Relaxed point defects in Y3As2Te (P-3m1)

Each is one defect in a periodic cell, named by the atoms that it adds and removes. Nearby atoms may have rearranged, and its site needn't be the most stable one. Unless it was free, the lattice is the bulk crystal's, which may come from another functional.

One interstitial He atom (As24HeTe12Y36), relaxed in r2SCAN with the lattice free:
73
Lattice="0.0005 -0.0003 10.4255 12.5438 7.2417 0.0005 -0.0004 14.4841 -0.0005" pbc="T T T"
As 0.003 4.828 1.639
As 4.181 4.827 1.64
As 6.273 8.445 1.647
As 10.452 8.442 1.639
As 2.092 8.453 1.642
As 4.186 12.067 1.64
As 8.37 12.063 1.642
As 2.091 15.688 1.588
As 6.275 15.685 1.64
As 10.454 15.688 1.647
As 8.357 19.305 1.642
As 12.542 19.309 1.64
Y 6.271 6.032 3.149
Y 2.092 6.051 3.142
Y 0 9.654 3.149
Y 4.184 9.654 3.149
Y 8.365 9.65 3.149
Y 12.518 9.668 3.121
Y 2.092 13.246 3.122
Y 6.29 13.264 3.142
Y 10.457 13.274 3.149
Y 4.206 16.909 3.122
Y 8.363 16.892 3.149
Y 10.437 20.506 3.142
He 2.099 15.683 4.258
Te 2.092 3.702 5.217
Te 0 7.248 5.188
Te 4.184 7.247 5.188
Te 8.355 7.235 5.188
Te 2.092 10.865 5.188
Te 6.281 10.853 5.188
Te 10.459 10.857 5.188
Te 4.26 14.436 5.219
Te 8.373 14.477 5.188
Te 6.269 18.099 5.188
Te 10.448 18.095 5.188
Te 12.471 21.681 5.217
Y 4.192 4.839 7.237
Y 2.092 8.448 7.227
Y 6.274 8.445 7.23
Y 10.437 8.445 7.237
Y 4.193 12.051 7.237
Y 8.366 12.065 7.227
Y 12.537 12.081 7.237
Y 2.093 15.687 7.245
Y 6.292 15.686 7.237
Y 10.455 15.687 7.23
Y 8.362 19.307 7.227
Y 12.537 19.293 7.237
As 2.092 6.04 8.735
As 6.277 6.034 8.736
As 0.001 9.648 8.736
As 4.184 9.647 8.736
As 8.36 9.654 8.736
As 12.543 9.654 8.724
As 2.092 13.27 8.724
As 6.281 13.269 8.736
As 10.451 13.276 8.736
As 4.186 16.896 8.724
As 8.369 16.896 8.736
As 10.447 20.511 8.735
Y 2.092 3.623 10.388
Y 0 7.244 10.402
Y 4.185 7.243 10.403
Y 8.359 7.237 10.402
Y 2.093 10.856 10.398
Y 6.278 10.855 10.403
Y 10.452 10.861 10.397
Y 4.188 14.477 10.388
Y 8.37 14.479 10.403
Y 6.277 18.103 10.398
Y 10.451 18.097 10.403
Y 12.54 21.719 10.388
